Relaxed structures from a DFT study of these cases:
- tetrakis(dimethylamido)hafnium adsorbed on a full inhibitor layer of hexafluoroacetylacetone (enol) (bound by Hhfac → C5HO2F6* + ½ H2; 2.7 per nm²) on bare Cu(111)
- the reaction Hf(NMe2)4 → C8H23HfN4* + H* (by C-H scission; Hf(NMe2)4 = tetrakis(dimethylamido)hafnium) at a full inhibitor layer of hexafluoroacetylacetone (enol) (bound by Hhfac → C5HO2F6* + ½ H2; 2.7 per nm²) on bare Cu(111)
- the reaction [C5HF6O2]* + Hf(NMe2)4 → NMe2* + [C5HF6O2]Hf(NMe2)3* (Hf(NMe2)4 = tetrakis(dimethylamido)hafnium) at a full inhibitor layer of hexafluoroacetylacetone (enol) (bound by Hhfac → C5HO2F6* + ½ H2; 2.7 per nm²) on bare Cu(111)
- the reaction Hf(NMe2)4 → Hf(NMe2)3* + NMe2* (Hf(NMe2)4 = tetrakis(dimethylamido)hafnium) at a full inhibitor layer of hexafluoroacetylacetone (enol) (bound by Hhfac → C5HO2F6* + ½ H2; 2.7 per nm²) on bare Cu(111)
- tetrakis(dimethylamido)hafnium adsorbed on a full inhibitor layer of hexafluoroacetylacetone (enol) (bound by Hhfac → C5HO2F6* + ½ H2; 2.7 per nm²), less one molecule per cell, on bare Cu(111)
- the reaction Hf(NMe2)4 → C8H23HfN4* + H* (by C-H scission; Hf(NMe2)4 = tetrakis(dimethylamido)hafnium) at a full inhibitor layer of hexafluoroacetylacetone (enol) (bound by Hhfac → C5HO2F6* + ½ H2; 2.7 per nm²), less one molecule per cell, on bare Cu(111)
- the reaction Hf(NMe2)4 → Hf(NMe2)3* + NMe2* (Hf(NMe2)4 = tetrakis(dimethylamido)hafnium) at a full inhibitor layer of hexafluoroacetylacetone (enol) (bound by Hhfac → C5HO2F6* + ½ H2; 2.7 per nm²), less one molecule per cell, on bare Cu(111)
- the reaction [C5HF6O2]* + Hf(NMe2)4 → NMe2* + [C5HF6O2]Hf(NMe2)3* (Hf(NMe2)4 = tetrakis(dimethylamido)hafnium) at a full inhibitor layer of hexafluoroacetylacetone (enol) (bound by Hhfac → C5HO2F6* + ½ H2; 2.7 per nm²), less one molecule per cell, on bare Cu(111)

They can include metastable forms and reference structures, such as a clean host or a free molecule. Learned potentials proposed many of the starting structures, and made any amorphous part.

A slab (C23Cu108F18H27HfN4O6), relaxed in r2SCAN+rVV10 with the first 54 atoms held:
187
Lattice="13.0813 0 0 -6.5407 11.3288 0 0 0 27.5" pbc="T T F"
Cu 2.907 0 6
Cu 7.267 0 6
Cu 11.628 0 6
Cu 0.727 1.259 6
Cu 5.087 1.259 6
Cu 9.448 1.259 6
Cu -1.454 2.518 6
Cu 2.907 2.518 6
Cu 7.267 2.518 6
Cu 0.727 3.776 6
Cu 5.087 3.776 6
Cu 9.448 3.776 6
Cu -1.454 5.035 6
Cu 2.907 5.035 6
Cu 7.267 5.035 6
Cu -3.634 6.294 6
Cu 0.727 6.294 6
Cu 5.087 6.294 6
Cu -1.454 7.553 6
Cu 2.907 7.553 6
Cu 7.267 7.553 6
Cu -3.634 8.811 6
Cu 0.727 8.811 6
Cu 5.087 8.811 6
Cu -5.814 10.07 6
Cu -1.453 10.07 6
Cu 2.907 10.07 6
Cu 1.454 0 8.055
Cu 5.814 0 8.055
Cu 10.174 0 8.055
Cu -0.727 1.259 8.055
Cu 3.634 1.259 8.055
Cu 7.994 1.259 8.055
Cu 1.454 2.518 8.055
Cu 5.814 2.518 8.055
Cu 10.174 2.518 8.055
Cu -0.727 3.776 8.055
Cu 3.634 3.776 8.055
Cu 7.994 3.776 8.055
Cu -2.907 5.035 8.055
Cu 1.454 5.035 8.055
Cu 5.814 5.035 8.055
Cu -0.727 6.294 8.055
Cu 3.634 6.294 8.055
Cu 7.994 6.294 8.055
Cu -2.907 7.553 8.055
Cu 1.454 7.553 8.055
Cu 5.814 7.553 8.055
Cu -5.087 8.811 8.055
Cu -0.727 8.811 8.055
Cu 3.634 8.811 8.055
Cu -2.907 10.07 8.055
Cu 1.454 10.07 8.055
Cu 5.814 10.07 8.055
Cu 2.17 1.244 10.104
Cu 6.528 1.24 10.099
Cu 10.903 1.223 10.113
Cu -0.008 2.505 10.088
Cu 4.356 2.496 10.099
Cu 8.72 2.513 10.089
Cu 2.177 3.763 10.142
Cu 6.548 3.771 10.087
Cu 10.883 3.77 10.08
Cu 0.002 5.026 10.121
Cu 4.332 5.023 10.112
Cu 8.712 5.026 10.054
Cu -2.2 6.287 10.093
Cu 6.534 6.273 10.087
Cu 0.005 7.521 10.118
Cu 4.348 7.541 10.079
Cu 8.71 7.531 10.093
Cu -2.184 8.801 10.08
Cu 2.174 8.795 10.083
Cu 6.538 8.815 10.111
Cu -4.378 10.064 10.115
Cu -0.001 10.053 10.082
Cu 4.359 10.068 10.125
Cu -2.184 11.319 10.099
Cu 2.174 11.312 10.085
Cu 2.165 6.267 10.155
Cu 6.525 11.313 10.156
Cu 0.7 1.24 12.109
Cu 9.405 1.249 12.11
Cu 2.937 2.533 12.11
Cu 7.262 2.488 12.116
Cu 11.549 2.529 12.077
Cu 0.676 3.775 12.134
Cu 5.13 3.777 12.089
Cu -1.496 5.022 12.088
Cu 5.092 6.298 12.105
Cu -1.48 7.535 12.116
Cu 7.246 7.536 12.105
Cu 2.911 7.57 12.123
Cu -3.619 8.76 12.106
Cu 0.724 8.801 12.118
Cu 5.065 8.772 12.121
Cu -1.432 10.022 12.106
Cu 2.875 10.05 12.121
Cu -3.616 11.26 12.109
Cu 0.728 11.297 12.133
Cu 5.152 1.23 12.158
Cu 9.41 3.775 12.152
Cu 2.914 5.04 12.24
Cu 7.261 5.027 12.153
Cu 0.703 6.287 12.246
Cu 9.423 6.278 12.165
Cu 7.261 10.034 12.21
Cu 5.047 11.304 12.261
H 8.681 5.062 13.104
O 3.546 1.289 13.724
O 0.855 2.325 13.849
O 3.057 4.701 14.247
O -5.403 10.348 14.186
O 11.527 0.158 14.295
O 0.433 5.999 14.264
H 9.315 3.142 14.644
H -2.791 5.178 14.852
C 3.386 1.308 14.994
C 1.118 2.247 15.08
F 5.58 5.232 15.122
C 7.183 9.668 15.116
H 7.646 3.497 15.153
C 3.212 5.537 15.173
C 1.008 6.634 15.18
F -3.774 8.576 15.182
C 4.929 10.652 15.23
F -0.927 8.024 15.255
F 2.549 10.729 15.27
F 5.693 1.549 15.443
F -1.065 3.144 15.404
C 8.658 3.275 15.508
F -1.657 10.869 15.458
C 2.33 6.52 15.626
C 5.891 9.726 15.643
C 2.27 1.737 15.687
C 4.607 0.815 15.762
C -4.939 8.685 15.816
C 9.924 5.24 15.879
C 4.531 5.366 15.945
F 7.614 7.443 15.915
C 0.069 2.827 16.032
C 0.093 7.576 15.987
H 8.636 2.351 16.085
C 3.633 10.738 16.053
N 9.116 4.376 16.36
H 2.648 7.163 16.433
H -2.815 6.062 16.503
F 0.733 8.631 16.506
H 5.648 9.066 16.463
F 0.527 3.947 16.636
F 10.15 0.577 16.746
F 4.484 4.244 16.703
H 2.305 1.722 16.767
F 4.804 6.39 16.778
F -0.238 1.957 17.019
F -0.451 6.892 17.038
F 3.491 9.752 16.959
F 4.456 0.891 17.099
F -4.67 9.09 17.083
H 7.4 0.993 17.704
H 6.646 2.584 17.81
C 7.178 1.817 18.394
H 11.094 3.373 18.425
H 6.45 7.235 18.388
Hf 8.612 4.285 18.539
H -0.946 4.794 18.511
H 8.179 6.979 18.58
N 8.39 2.357 18.995
C 7.199 6.747 19.02
C -1.693 4.217 19.068
N 6.986 5.309 19.091
H 4.882 5.412 19.127
H 9.396 0.512 19.165
H 6.473 1.45 19.151
N -2.847 5.035 19.422
H 5.572 3.883 19.689
C 5.712 4.965 19.684
H -1.783 6.827 19.735
C 9.114 1.378 19.775
H -1.211 3.786 19.955
H 7.17 7.21 20.016
H 10.024 1.818 20.187
C -2.495 6.166 20.249
H -3.382 6.747 20.501
H 8.504 1.014 20.612
H 5.652 5.323 20.72
H -2.025 5.839 21.186

A slab (C15Cu108F18H3O6), relaxed in r2SCAN+rVV10 with the first 54 atoms held:
150
Lattice="13.0813 0 0 -6.5407 11.3288 0 0 0 25" pbc="T T F"
Cu 2.907 0 6
Cu 7.267 0 6
Cu 11.628 0 6
Cu 0.727 1.259 6
Cu 5.087 1.259 6
Cu 9.448 1.259 6
Cu -1.454 2.518 6
Cu 2.907 2.518 6
Cu 7.267 2.518 6
Cu 0.727 3.776 6
Cu 5.087 3.776 6
Cu 9.448 3.776 6
Cu -1.454 5.035 6
Cu 2.907 5.035 6
Cu 7.267 5.035 6
Cu -3.634 6.294 6
Cu 0.727 6.294 6
Cu 5.087 6.294 6
Cu -1.454 7.553 6
Cu 2.907 7.553 6
Cu 7.267 7.553 6
Cu -3.634 8.811 6
Cu 0.727 8.811 6
Cu 5.087 8.811 6
Cu -5.814 10.07 6
Cu -1.453 10.07 6
Cu 2.907 10.07 6
Cu 1.454 0 8.056
Cu 5.814 0 8.056
Cu 10.174 0 8.056
Cu -0.727 1.259 8.056
Cu 3.634 1.259 8.056
Cu 7.994 1.259 8.056
Cu 1.454 2.518 8.056
Cu 5.814 2.518 8.056
Cu 10.174 2.518 8.056
Cu -0.727 3.776 8.056
Cu 3.634 3.776 8.056
Cu 7.994 3.776 8.056
Cu -2.907 5.035 8.056
Cu 1.454 5.035 8.056
Cu 5.814 5.035 8.056
Cu -0.727 6.294 8.056
Cu 3.634 6.294 8.056
Cu 7.994 6.294 8.056
Cu -2.907 7.553 8.056
Cu 1.454 7.553 8.056
Cu 5.814 7.553 8.056
Cu -5.087 8.811 8.056
Cu -0.727 8.811 8.056
Cu 3.634 8.811 8.056
Cu -2.907 10.07 8.056
Cu 1.454 10.07 8.056
Cu 5.814 10.07 8.056
Cu 2.171 1.246 10.099
Cu 6.527 1.247 10.107
Cu 10.902 1.225 10.111
Cu -0.011 2.506 10.088
Cu 4.351 2.5 10.107
Cu 8.719 2.504 10.085
Cu 2.171 3.766 10.141
Cu 6.539 3.765 10.084
Cu 10.89 3.767 10.077
Cu -0.004 5.026 10.129
Cu 4.333 5.023 10.112
Cu 8.714 5.023 10.086
Cu -2.191 6.287 10.084
Cu 2.163 6.266 10.141
Cu 6.532 6.275 10.081
Cu 0.002 7.523 10.117
Cu 4.351 7.537 10.077
Cu 8.711 7.54 10.086
Cu -2.187 8.801 10.083
Cu 2.171 8.797 10.085
Cu 6.544 8.812 10.113
Cu -4.375 10.064 10.122
Cu -0.002 10.057 10.083
Cu 4.36 10.064 10.117
Cu -2.185 11.324 10.098
Cu 2.177 11.315 10.089
Cu 6.528 11.308 10.142
Cu 0.689 1.224 12.093
Cu 9.404 1.25 12.118
Cu 2.925 2.539 12.113
Cu 7.276 2.51 12.134
Cu 11.55 2.528 12.082
Cu 0.654 3.787 12.141
Cu 5.135 3.776 12.097
Cu 9.415 3.766 12.132
Cu -1.525 5.026 12.108
Cu 7.271 5.021 12.125
Cu 5.104 6.299 12.108
Cu 9.424 6.271 12.13
Cu -1.485 7.532 12.112
Cu 7.264 7.511 12.11
Cu 2.915 7.569 12.104
Cu -3.622 8.758 12.12
Cu 0.72 8.805 12.117
Cu 5.073 8.766 12.111
Cu -1.44 10.024 12.099
Cu 2.875 10.048 12.12
Cu -3.619 11.264 12.112
Cu 0.729 11.305 12.126
Cu 5.159 1.234 12.167
Cu 2.92 5.051 12.222
Cu 0.704 6.296 12.225
Cu 7.255 10.02 12.212
Cu 5.042 11.298 12.223
O 3.58 1.288 13.693
O 1.028 2.414 13.754
O -5.341 10.334 14.142
O 11.613 0.125 14.208
O 3.216 4.7 14.179
O 0.633 6.01 14.196
F 0.08 8.711 14.869
C 3.417 1.296 14.965
C 1.202 2.322 15.006
F 5.73 5.58 15.032
F 2.727 9.954 14.972
C 3.367 5.496 15.148
C 1.196 6.646 15.125
F -3.896 8.327 15.125
F -0.944 3.323 15.168
C 7.274 9.738 15.151
C 4.983 10.627 15.152
F 5.729 1.387 15.404
F -1.746 10.765 15.362
C 2.309 1.765 15.647
C 2.488 6.467 15.623
C 4.61 0.718 15.723
C 5.974 9.779 15.652
C 0.309 7.724 15.77
C 3.594 10.577 15.812
C 0.085 2.891 15.893
C 4.709 5.322 15.878
C -4.766 8.933 15.947
F 9.662 0.474 16.035
F -0.877 7.215 16.11
F 4.848 4.055 16.297
H 2.797 7.069 16.463
H 5.741 9.173 16.514
F 0.542 3.917 16.633
H 2.315 1.728 16.727
F -0.362 1.95 16.743
F 7.77 7.999 16.732
F -4.064 9.773 16.734
F 4.855 6.127 16.936
F 0.851 8.291 16.852
F 4.457 0.764 17.047
F 3.574 9.9 16.967

A slab (C23Cu108F18H27HfN4O6), relaxed in r2SCAN+rVV10 with the first 54 atoms held:
187
Lattice="13.0813 0 0 -6.5407 11.3288 0 0 0 27.5" pbc="T T F"
Cu 2.907 0 6
Cu 7.267 0 6
Cu 11.628 0 6
Cu 0.727 1.259 6
Cu 5.087 1.259 6
Cu 9.448 1.259 6
Cu -1.454 2.518 6
Cu 2.907 2.518 6
Cu 7.267 2.518 6
Cu 0.727 3.776 6
Cu 5.087 3.776 6
Cu 9.448 3.776 6
Cu -1.454 5.035 6
Cu 2.907 5.035 6
Cu 7.267 5.035 6
Cu -3.634 6.294 6
Cu 0.727 6.294 6
Cu 5.087 6.294 6
Cu -1.454 7.553 6
Cu 2.907 7.553 6
Cu 7.267 7.553 6
Cu -3.634 8.811 6
Cu 0.727 8.811 6
Cu 5.087 8.811 6
Cu -5.814 10.07 6
Cu -1.453 10.07 6
Cu 2.907 10.07 6
Cu 1.454 0 8.055
Cu 5.814 0 8.055
Cu 10.174 0 8.055
Cu -0.727 1.259 8.055
Cu 3.634 1.259 8.055
Cu 7.994 1.259 8.055
Cu 1.454 2.518 8.055
Cu 5.814 2.518 8.055
Cu 10.174 2.518 8.055
Cu -0.727 3.776 8.055
Cu 3.634 3.776 8.055
Cu 7.994 3.776 8.055
Cu -2.907 5.035 8.055
Cu 1.454 5.035 8.055
Cu 5.814 5.035 8.055
Cu -0.727 6.294 8.055
Cu 3.634 6.294 8.055
Cu 7.994 6.294 8.055
Cu -2.907 7.553 8.055
Cu 1.454 7.553 8.055
Cu 5.814 7.553 8.055
Cu -5.087 8.811 8.055
Cu -0.727 8.811 8.055
Cu 3.634 8.811 8.055
Cu -2.907 10.07 8.055
Cu 1.454 10.07 8.055
Cu 5.814 10.07 8.055
Cu 6.537 1.241 10.07
Cu 2.177 1.256 10.087
Cu 10.907 1.256 10.125
Cu -0.017 2.512 10.115
Cu 4.352 2.517 10.11
Cu 8.71 2.497 10.06
Cu -2.17 3.77 10.141
Cu 2.162 3.761 10.097
Cu 6.534 3.776 10.087
Cu 4.362 5.026 10.089
Cu 8.695 5.026 10.086
Cu -2.2 6.277 10.091
Cu 2.165 6.28 10.083
Cu 6.535 6.279 10.088
Cu 0.004 7.545 10.086
Cu 4.371 7.527 10.094
Cu 8.712 7.523 10.106
Cu -2.189 8.824 10.087
Cu 2.176 8.811 10.142
Cu 6.534 8.795 10.097
Cu -0.016 10.042 10.137
Cu -4.389 10.062 10.082
Cu 4.346 10.056 10.125
Cu -2.169 11.305 10.101
Cu 2.185 11.291 10.111
Cu 6.53 11.32 10.11
Cu -0.035 5.037 10.154
Cu 9.367 3.709 12.039
Cu -1.48 7.602 12.017
Cu 7.257 0.013 12.105
Cu 11.587 0.028 12.126
Cu 0.737 1.225 12.092
Cu 5.091 1.248 12.1
Cu 9.411 1.249 12.094
Cu 2.963 2.513 12.13
Cu 7.23 2.506 12.081
Cu 0.697 3.816 12.126
Cu 2.938 5.031 12.093
Cu 0.757 6.274 12.129
Cu 9.373 6.259 12.142
Cu 2.956 7.522 12.084
Cu 5.082 8.735 12.104
Cu -3.653 8.802 12.085
Cu -5.772 10.026 12.126
Cu -3.61 11.291 12.072
Cu 11.622 2.515 12.237
Cu 5.092 3.78 12.155
Cu 7.203 5.025 12.219
Cu 5.112 6.248 12.202
Cu 7.252 7.496 12.154
Cu 0.735 8.839 12.17
Cu -1.479 5.088 12.258
Cu -1.457 10.075 12.28
Cu 2.907 10.067 12.284
O 1.583 2.409 13.708
N -2.723 5.656 13.74
O 5.927 10.303 13.711
O 0.563 7.46 13.802
H 9.789 3.603 13.996
H 7.12 2.655 14.099
H -2.163 7.663 14.159
O -1.25 2.282 14.397
O 3.025 10.216 14.421
C 9.832 4.568 14.526
O -0.967 9.912 14.486
C -2.647 6.806 14.642
H 5.002 7.617 14.633
H 3.324 7.158 14.846
F 3.756 1.182 14.909
H 8.809 4.784 14.886
F -4.79 10.863 14.872
C 1.672 2.286 14.98
F 1.84 5.397 15.012
H -3.649 7.129 14.955
C 5.984 10.329 14.989
H 6.226 1.55 15.142
C 7.024 2.301 15.139
C 0.414 7.312 15.057
F 3.77 3.326 15.151
F -0.276 5.068 15.192
Hf 6.517 5.251 15.214
F 7.753 8.833 15.342
H 7.969 1.807 15.39
H 10.438 4.409 15.419
C 4.292 7.199 15.365
C 3.107 2.207 15.486
C -0.727 2.271 15.523
H -2.091 6.549 15.547
C -5.69 10.12 15.534
C 3.566 10.377 15.528
C 0.72 5.898 15.558
C -0.774 9.407 15.604
N 4.744 5.914 15.839
C 0.637 2.231 15.88
C 4.935 10.437 15.872
N 6.762 3.428 16.007
C -0.106 8.214 15.955
H 4.206 7.909 16.194
F 10.142 2.119 16.426
F 1.428 10.924 16.436
F -2.803 9.935 16.691
F 5.301 0.105 16.789
F 3.194 2.06 16.813
C 11.415 2.369 16.751
N 7.496 6.164 16.759
C -1.471 10.12 16.79
F -5.577 10.397 16.836
C 2.613 10.397 16.751
H 0.883 2.157 16.929
H 3.079 5.182 16.931
F 0.833 5.821 16.89
H 5.176 10.498 16.922
H 8.977 4.676 17.026
H -0.098 7.937 16.996
C 4.115 5.487 17.075
H 6.137 7.756 17.08
F 2.4 9.135 17.187
F -1.619 3.613 17.28
C 6.731 3.033 17.403
C 8.673 5.636 17.433
H -3.558 6.33 17.364
H 4.649 4.635 17.495
H 5.863 2.399 17.618
C 6.967 7.249 17.57
F 11.772 1.529 17.736
H 7.631 2.46 17.666
H 4.126 6.3 17.814
H 7.742 7.997 17.774
F 3.1 11.083 17.794
H 6.684 3.912 18.047
F -1.095 9.653 17.993
H 8.466 5.492 18.503
H 6.616 6.872 18.541

A slab (C23Cu108F18H27HfN4O6), relaxed in r2SCAN+rVV10 with the first 54 atoms held:
187
Lattice="13.0813 0 0 -6.5407 11.3288 0 0 0 27.5" pbc="T T F"
Cu 2.907 0 6
Cu 7.267 0 6
Cu 11.628 0 6
Cu 0.727 1.259 6
Cu 5.087 1.259 6
Cu 9.448 1.259 6
Cu -1.454 2.518 6
Cu 2.907 2.518 6
Cu 7.267 2.518 6
Cu 0.727 3.776 6
Cu 5.087 3.776 6
Cu 9.448 3.776 6
Cu -1.454 5.035 6
Cu 2.907 5.035 6
Cu 7.267 5.035 6
Cu -3.634 6.294 6
Cu 0.727 6.294 6
Cu 5.087 6.294 6
Cu -1.454 7.553 6
Cu 2.907 7.553 6
Cu 7.267 7.553 6
Cu -3.634 8.811 6
Cu 0.727 8.811 6
Cu 5.087 8.811 6
Cu -5.814 10.07 6
Cu -1.453 10.07 6
Cu 2.907 10.07 6
Cu 1.454 0 8.055
Cu 5.814 0 8.055
Cu 10.174 0 8.055
Cu -0.727 1.259 8.055
Cu 3.634 1.259 8.055
Cu 7.994 1.259 8.055
Cu 1.454 2.518 8.055
Cu 5.814 2.518 8.055
Cu 10.174 2.518 8.055
Cu -0.727 3.776 8.055
Cu 3.634 3.776 8.055
Cu 7.994 3.776 8.055
Cu -2.907 5.035 8.055
Cu 1.454 5.035 8.055
Cu 5.814 5.035 8.055
Cu -0.727 6.294 8.055
Cu 3.634 6.294 8.055
Cu 7.994 6.294 8.055
Cu -2.907 7.553 8.055
Cu 1.454 7.553 8.055
Cu 5.814 7.553 8.055
Cu -5.087 8.811 8.055
Cu -0.727 8.811 8.055
Cu 3.634 8.811 8.055
Cu -2.907 10.07 8.055
Cu 1.454 10.07 8.055
Cu 5.814 10.07 8.055
Cu 6.538 1.243 10.073
Cu 2.176 1.257 10.086
Cu 10.905 1.257 10.123
Cu -0.016 2.514 10.115
Cu 4.352 2.517 10.108
Cu 8.708 2.498 10.062
Cu -2.172 3.771 10.141
Cu 2.163 3.763 10.096
Cu 6.535 3.775 10.089
Cu 4.363 5.029 10.087
Cu 8.695 5.026 10.085
Cu -2.199 6.278 10.088
Cu 2.167 6.282 10.084
Cu 6.537 6.278 10.089
Cu 0.004 7.545 10.087
Cu 4.374 7.529 10.098
Cu 8.712 7.524 10.106
Cu -2.19 8.825 10.086
Cu 2.174 8.81 10.143
Cu 6.534 8.795 10.099
Cu -0.016 10.044 10.139
Cu -4.389 10.063 10.081
Cu 4.344 10.054 10.126
Cu -2.17 11.306 10.1
Cu 2.185 11.29 10.112
Cu 6.529 11.32 10.107
Cu -0.034 5.039 10.154
Cu 9.363 3.708 12.042
Cu -1.48 7.604 12.016
Cu 7.255 0.013 12.113
Cu 11.588 0.031 12.122
Cu 0.737 1.224 12.09
Cu 5.09 1.247 12.097
Cu 9.409 1.25 12.095
Cu 2.961 2.515 12.127
Cu 7.232 2.506 12.093
Cu 0.701 3.819 12.126
Cu 5.092 3.781 12.147
Cu 2.94 5.034 12.094
Cu 0.758 6.28 12.132
Cu 9.375 6.259 12.133
Cu 2.959 7.523 12.086
Cu 5.084 8.733 12.114
Cu -3.653 8.805 12.084
Cu -5.771 10.03 12.123
Cu -3.611 11.293 12.073
Cu 11.624 2.517 12.229
Cu 7.204 5.024 12.223
Cu 5.115 6.252 12.205
Cu 7.255 7.496 12.155
Cu 0.729 8.839 12.172
Cu -1.474 5.09 12.251
Cu -1.46 10.076 12.277
Cu 2.903 10.068 12.276
O 1.587 2.419 13.706
N -2.721 5.652 13.73
O 5.881 10.235 13.695
O 0.594 7.471 13.815
H 9.808 3.596 13.985
H 6.553 2.59 14.127
H -2.162 7.659 14.149
O -1.237 2.285 14.38
O 2.983 10.21 14.387
C 9.838 4.562 14.514
O -0.981 9.906 14.518
C -2.65 6.803 14.63
H 4.989 7.63 14.714
F 3.74 1.154 14.926
H 8.809 4.763 14.863
H -3.654 7.131 14.935
H 3.316 7.145 14.893
F -4.85 10.859 14.86
C 1.675 2.293 14.978
F 1.843 5.386 15.009
C 5.934 10.297 14.974
H 7.882 1.909 15.088
C 6.86 2.311 15.15
F 3.791 3.303 15.119
C 0.422 7.307 15.065
F -0.276 5.065 15.181
Hf 6.524 5.28 15.238
H 10.441 4.409 15.41
C 4.276 7.186 15.427
F 7.719 8.826 15.351
H 6.191 1.501 15.452
C 3.11 2.202 15.482
C -0.723 2.275 15.51
H -2.1 6.547 15.539
C -5.741 10.11 15.527
C 3.516 10.383 15.498
C 0.724 5.888 15.555
C -0.808 9.376 15.627
C 4.882 10.431 15.849
C 0.638 2.236 15.876
N 4.738 5.894 15.874
N 6.771 3.458 16.03
C -0.123 8.19 15.967
H 4.169 7.875 16.271
F 10.135 2.123 16.381
F 1.374 10.969 16.364
F -2.883 9.851 16.648
C 11.404 2.367 16.727
C 2.55 10.438 16.706
F 3.201 2.084 16.812
N 7.495 6.215 16.77
C -1.558 10.037 16.812
F -5.637 10.403 16.826
F 5.203 0.024 16.879
H 0.879 2.161 16.926
F 0.834 5.8 16.887
H 5.119 10.511 16.899
H 9.058 4.802 16.986
H 3.066 5.155 16.952
H -0.133 7.891 17.002
C 4.11 5.432 17.097
H 6.086 7.754 17.132
F 2.324 9.187 17.165
F -1.635 3.606 17.268
C 6.875 3.063 17.423
C 8.707 5.736 17.417
H -3.564 6.476 17.355
H 4.63 4.553 17.478
H 7.81 2.521 17.614
C 6.935 7.266 17.605
F 11.746 1.52 17.71
H 6.047 2.396 17.698
F 3.029 11.14 17.742
H 7.688 8.035 17.816
H 4.143 6.216 17.866
F -1.232 9.522 18.01
H 6.843 3.937 18.073
H 8.523 5.555 18.485
H 6.607 6.861 18.573
